Relaxed surfaces of Mg3Sc5N7 (R3m)

Miller indices refer to the conventional cell with roughly a = 6.3 Å, c = 15.4 Å. A slab's termination, or an adsorbate's site, needn't be the most stable one. Unless it was free, the lattice is the bulk crystal's, which may come from another functional.

A (01-12) slab (9 Mg, 21 N and 15 Sc atoms), relaxed in r2SCAN with the first 15 atoms held:
45
Lattice="6.3274 0 0 0 6.3611 0 0 0 26.2888" pbc="T T F"
Sc 1.449 1.504 11.942
Mg 4.813 1.467 11.936
Sc 1.449 4.857 11.942
Mg 4.813 4.894 11.936
N 0.01 0 11.982
N 3.088 0 11.952
N 0.017 3.181 11.952
Sc 6.264 0 14.063
Sc 3.099 0 14.184
N 1.511 1.569 14.165
N 4.72 1.565 14.23
Sc 6.26 3.181 14.182
N 1.511 4.792 14.165
N 4.72 4.796 14.23
Mg 3.09 3.181 14.353
N 3.228 0 7.399
N 6.287 3.181 7.397
Sc 4.638 1.687 7.515
N 3.228 3.181 7.535
Sc 4.638 4.674 7.515
Mg 1.698 1.73 7.561
Mg 1.698 4.631 7.561
N 4.726 1.601 9.62
Sc 3.144 3.181 9.626
N 4.726 4.76 9.62
Sc 3.127 0 9.73
N 1.597 1.615 9.734
Sc 6.318 3.181 9.731
N 1.597 4.746 9.734
Mg 6.3 0 9.848
N 3.137 0 16.424
Mg 1.624 1.725 16.439
Sc 4.565 1.687 16.439
N 6.222 3.181 16.424
Mg 1.624 4.636 16.439
Sc 4.565 4.674 16.439
N 3.144 3.181 16.484
Sc 3.042 0 18.553
N 1.508 1.596 18.631
N 4.668 1.592 18.596
Sc 6.267 3.181 18.557
N 1.508 4.766 18.631
N 4.668 4.769 18.596
Sc 3.063 3.181 18.684
Mg 6.264 0 18.887

A (01-12) slab (9 Mg, 21 N and 15 Sc atoms), relaxed in r2SCAN with the first 15 atoms held:
45
Lattice="6.3274 0 0 0 6.3611 0 0 0 26.2776" pbc="T T F"
Sc 3.067 3.181 11.936
N 4.641 1.612 12.038
N 4.641 4.749 12.038
Sc 3.063 0 12.056
N 1.523 1.615 12.104
Sc 6.229 3.181 12.057
N 1.523 4.746 12.104
Mg 6.22 0 12.226
N 3.021 0 14.311
N 6.27 0 14.342
Sc 1.381 1.504 14.301
Mg 4.745 1.467 14.295
N 6.277 3.181 14.311
Sc 1.381 4.857 14.301
Mg 4.745 4.894 14.295
Sc 6.278 0 7.269
N 1.458 1.529 7.623
Mg 3.064 3.181 7.635
N 1.458 4.832 7.623
Sc 3.055 0 7.706
N 4.738 1.534 7.668
Sc 6.284 3.181 7.707
N 4.738 4.827 7.668
N 3.133 0 9.832
Mg 1.613 1.711 9.803
Sc 4.576 1.675 9.807
N 6.221 3.181 9.831
Mg 1.613 4.65 9.803
Sc 4.576 4.686 9.807
N 3.14 3.181 9.86
Sc 6.207 0 16.432
Sc 3.031 0 16.524
N 1.452 1.568 16.518
Sc 6.21 3.181 16.521
N 1.452 4.793 16.518
N 4.661 1.567 16.625
N 4.661 4.794 16.625
Mg 3.046 3.181 16.668
Sc 4.483 1.711 18.744
Mg 1.592 1.755 18.688
Mg 1.592 4.606 18.688
Sc 4.483 4.65 18.744
N 3.106 0 18.842
N 3.097 3.181 18.794
N 6.159 3.181 18.844
